Relaxed structures: Fm-3m TbAs(100) on C2/m CuAl(001)

3 cells of TbAs(100) on 2 of CuAl(001), with [011] along [010]; the film is strained by −1.4% and −3.4% in the plane and +0.8% along its normal. The learned potential PET-MAD placed the film on the substrate, for up to three pairs of terminations. DFT then relaxed up to 6 Å on each side of the interface, with the rest of the substrate held and the rest of the film rigid, and the same atoms of each slab alone.

The interface (30 Al, 12 As, 30 Cu and 12 Tb atoms), relaxed in r2SCAN+rVV10:
84
Lattice="4.0622 0 0 0 11.932 0 0 0 40.32" pbc="T T F"
Cu 4.055 0.29 7.098
Al 2.024 1.685 7.092
Cu 2.024 6.256 7.098
Al 4.056 7.652 7.092
Al 4.056 4.882 7.237
Al 2.025 10.848 7.237
Cu 4.058 2.494 8.243
Cu 2.026 8.46 8.243
Cu 2.026 4.038 8.289
Cu 4.057 10.004 8.289
Al 0 0.186 9.585
Al 2.031 6.152 9.585
Al 2.03 2.207 9.83
Al 4.061 8.173 9.83
Al 4.058 4.18 10.075
Al 2.027 10.146 10.075
Cu 2.03 0.324 11.291
Cu 4.061 1.933 11.324
Cu 4.061 6.29 11.291
Cu 2.03 7.899 11.324
Al 2.031 2.684 12.631
Cu 0 4.128 12.605
Al 2.031 5.571 12.579
Al 0 8.65 12.631
Cu 2.031 10.094 12.605
Al 0 11.537 12.579
Cu 2.031 0.349 13.883
Cu 0 6.315 13.883
Cu 0 1.987 13.951
Cu 2.031 7.953 13.951
Al 0 4.069 15.195
Al 2.031 10.035 15.195
Al 0 0.113 15.41
Al 2.031 6.079 15.41
Al 2.031 2.123 15.626
Al 0 8.088 15.626
Cu 2.031 4.204 16.87
Cu 0 5.842 16.937
Cu 0 10.17 16.87
Cu 2.031 11.808 16.937
Al 0 0.606 18.228
Al 0 3.512 18.169
Cu 0.001 8.031 18.184
Al 2.032 9.484 18.217
Cu 2.031 2.058 18.25
Al 2.032 6.584 18.271
Cu 2.032 4.222 19.486
Cu 0.001 5.863 19.518
Cu 0.001 10.195 19.506
Cu 2.032 11.862 19.568
Al 0.001 7.938 20.751
Al 2.032 1.98 20.899
Al 0.001 4.042 21.033
Al 2.032 10.033 21.087
Al 0.001 0.069 21.196
Al 2.032 6.013 21.209
Cu 2.033 8.071 22.433
Cu 0.002 2.114 22.487
Cu 2.032 3.859 22.474
Cu 0.002 9.788 22.45
As 0.002 0.051 24.184
As 0.002 8.005 24.24
As 0.002 3.94 24.293
Tb 2.033 5.972 24.523
Tb 2.033 10.035 24.63
Tb 2.033 1.954 24.703
Tb 0.003 3.995 27.422
As 2.034 5.991 27.37
Tb 0.003 7.982 27.405
As 2.034 9.972 27.426
Tb 0.003 0.02 27.454
As 2.034 2.002 27.467
As 0.002 0.021 30.307
Tb 2.034 2.01 30.338
As 0.002 3.998 30.307
Tb 2.034 5.987 30.338
As 0.002 7.976 30.307
Tb 2.034 9.964 30.338
Tb 0.002 0.024 33.148
Tb 0.002 4.001 33.148
Tb 0.002 7.979 33.148
As 2.034 2.012 33.3
As 2.034 5.989 33.3
As 2.034 9.966 33.3

The strained slab of Fm-3m TbAs(100) alone (12 As and 12 Tb atoms), relaxed in r2SCAN+rVV10:
24
Lattice="4.0622 0 0 0 11.932 0 0 0 22.4" pbc="T T F"
As 0.005 3.966 6.765
As 0.005 7.944 6.765
As 0.005 11.921 6.765
Tb 2.035 1.979 6.922
Tb 2.035 5.956 6.922
Tb 2.035 9.933 6.922
Tb 0.005 3.964 9.724
Tb 0.005 7.941 9.724
Tb 0.005 11.919 9.724
As 2.035 1.975 9.765
As 2.035 5.953 9.765
As 2.035 9.93 9.765
As 0.007 3.961 12.642
As 0.007 7.938 12.642
As 0.007 11.916 12.642
Tb 2.039 1.972 12.672
Tb 2.039 5.95 12.672
Tb 2.039 9.927 12.672
Tb 0.007 3.964 15.482
Tb 0.007 7.941 15.482
Tb 0.007 11.919 15.482
As 2.039 1.974 15.635
As 2.039 5.952 15.635
As 2.039 9.929 15.635

The interface (30 Al, 12 As, 30 Cu and 12 Tb atoms), relaxed in r2SCAN+rVV10:
84
Lattice="4.0622 0 0 0 11.932 0 0 0 40.32" pbc="T T F"
Al 4.059 0.045 7.11
Al 2.025 2.29 7.119
Al 2.028 6.011 7.11
Al 4.056 8.256 7.119
Al 4.056 4.137 7.474
Al 2.025 10.103 7.474
Cu 2.03 0.354 8.674
Cu 4.059 1.963 8.71
Cu 4.061 6.32 8.674
Cu 2.028 7.929 8.71
Al 2.029 2.708 10.02
Al 2.03 5.584 9.985
Al 4.06 8.674 10.02
Al 4.061 11.55 9.985
Cu 4.058 4.15 10.051
Cu 2.027 10.116 10.051
Cu 2.029 0.366 11.31
Cu 4.06 1.979 11.334
Cu 4.06 6.332 11.31
Cu 2.029 7.945 11.334
Al 0 4.069 12.581
Al 2.031 10.035 12.581
Al 0 0.113 12.796
Al 2.031 6.079 12.796
Al 2.031 2.123 13.012
Al 0 8.088 13.012
Cu 2.031 4.204 14.256
Cu 0 5.842 14.323
Cu 0 10.17 14.256
Cu 2.031 11.808 14.323
Al 0 0.62 15.627
Cu 2.031 2.064 15.601
Al 0 3.508 15.575
Al 2.031 6.586 15.627
Cu 0 8.03 15.601
Al 2.031 9.474 15.575
Cu 2.031 4.252 16.879
Cu 0 5.889 16.947
Cu 0 10.218 16.879
Cu 2.031 11.855 16.947
Al 2.032 1.997 18.211
Al 0.001 7.968 18.162
Al 0.001 4.023 18.397
Al 2.032 9.988 18.421
Al 0.001 0.052 18.619
Al 2.032 6.017 18.63
Cu 0.002 2.16 19.898
Cu 2.033 3.793 19.915
Cu 2.033 8.088 19.86
Cu 0.002 9.709 19.944
Al 2.034 1.427 21.171
Al 0.003 4.565 21.231
Cu 2.034 5.946 21.22
Al 0.002 7.34 21.164
Al 2.034 10.505 21.187
Cu 0.003 11.919 21.168
Cu 2.034 3.7 22.438
Cu 2.034 8.22 22.373
Cu 0.003 2.142 22.465
Cu 0.003 9.78 22.491
As 0.006 3.897 24.235
As 0.007 8.005 24.216
As 0.006 11.918 24.25
Tb 2.038 5.959 24.366
Tb 2.037 1.884 24.683
Tb 2.037 10.011 24.675
As 2.038 5.945 27.275
As 2.038 1.971 27.449
Tb 0.007 3.96 27.393
Tb 0.007 7.931 27.39
As 2.039 9.918 27.446
Tb 0.007 11.909 27.446
Tb 2.039 1.967 30.32
As 0.007 3.955 30.289
Tb 2.039 5.944 30.32
As 0.007 7.933 30.289
Tb 2.039 9.921 30.32
As 0.007 11.91 30.289
Tb 0.007 3.958 33.13
Tb 0.007 7.936 33.13
Tb 0.007 11.913 33.13
As 2.039 1.969 33.282
As 2.039 5.946 33.282
As 2.039 9.923 33.282

The interface (30 Al, 12 As, 30 Cu and 12 Tb atoms), relaxed in r2SCAN+rVV10:
84
Lattice="4.0622 0 0 0 11.932 0 0 0 40.32" pbc="T T F"
Cu 4.061 2.421 6.79
Cu 2.027 4.031 6.838
Cu 2.03 8.387 6.79
Cu 4.058 9.997 6.838
Al 4.059 0.181 7.916
Al 2.028 6.147 7.916
Al 2.029 2.011 7.989
Al 4.06 7.977 7.989
Al 4.056 4.26 8.326
Al 2.025 10.226 8.326
Cu 2.03 0.346 9.656
Cu 4.06 1.959 9.654
Cu 4.061 6.312 9.656
Cu 2.029 7.925 9.654
Al 2.03 2.704 10.93
Cu 4.059 4.131 10.919
Al 2.031 5.558 10.877
Al 4.061 8.67 10.93
Cu 2.028 10.097 10.919
Al 4.062 11.524 10.877
Cu 2.031 0.349 12.184
Cu 0 6.315 12.184
Cu 0 1.987 12.252
Cu 2.031 7.953 12.252
Al 0 4.069 13.495
Al 2.031 10.035 13.495
Al 0 0.113 13.711
Al 2.031 6.079 13.711
Al 2.031 2.123 13.927
Al 0 8.088 13.927
Cu 2.031 4.204 15.171
Cu 0 5.842 15.238
Cu 0 10.17 15.171
Cu 2.031 11.808 15.238
Al 0 0.62 16.542
Cu 2.031 2.064 16.516
Al 0 3.508 16.49
Al 2.031 6.586 16.542
Cu 0 8.03 16.516
Al 2.031 9.474 16.49
Cu 2.032 4.246 17.786
Cu 0.002 5.859 17.832
Cu 0.002 10.252 17.823
Cu 2.032 11.859 17.865
Al 2.036 2.073 19.04
Al 0.006 7.928 19.078
Al 2.036 9.895 19.253
Al 0.004 4.088 19.425
Al 2.034 6.031 19.455
Al 0.004 11.921 19.722
Cu 0.005 2.179 20.849
Cu 2.044 8.069 20.828
Cu 0.005 9.616 20.843
Cu 2.043 3.702 20.973
Al 2.034 1.145 21.57
Al 2.032 10.429 21.841
Cu 2.066 5.913 21.892
Al 0.029 4.52 22.317
Al 0.03 7.389 22.261
Cu 4.058 11.849 22.375
Tb 2.106 6.053 24.731
As 0.078 8.061 24.734
As 0.081 0.095 24.815
Tb 2.114 2.054 24.763
As 0.076 4.027 24.782
Tb 2.118 10.062 24.857
Tb 0.077 0.09 27.703
As 2.107 2.078 27.659
Tb 0.075 4.069 27.692
As 2.106 6.047 27.669
Tb 0.076 8.024 27.686
As 2.106 10.022 27.702
As 0.076 0.083 30.589
Tb 2.108 2.072 30.62
As 0.076 4.06 30.589
Tb 2.108 6.049 30.62
As 0.076 8.037 30.589
Tb 2.108 10.026 30.62
Tb 0.075 0.086 33.43
Tb 0.075 4.063 33.43
Tb 0.075 8.041 33.43
As 2.108 2.074 33.582
As 2.108 6.051 33.582
As 2.108 10.028 33.582
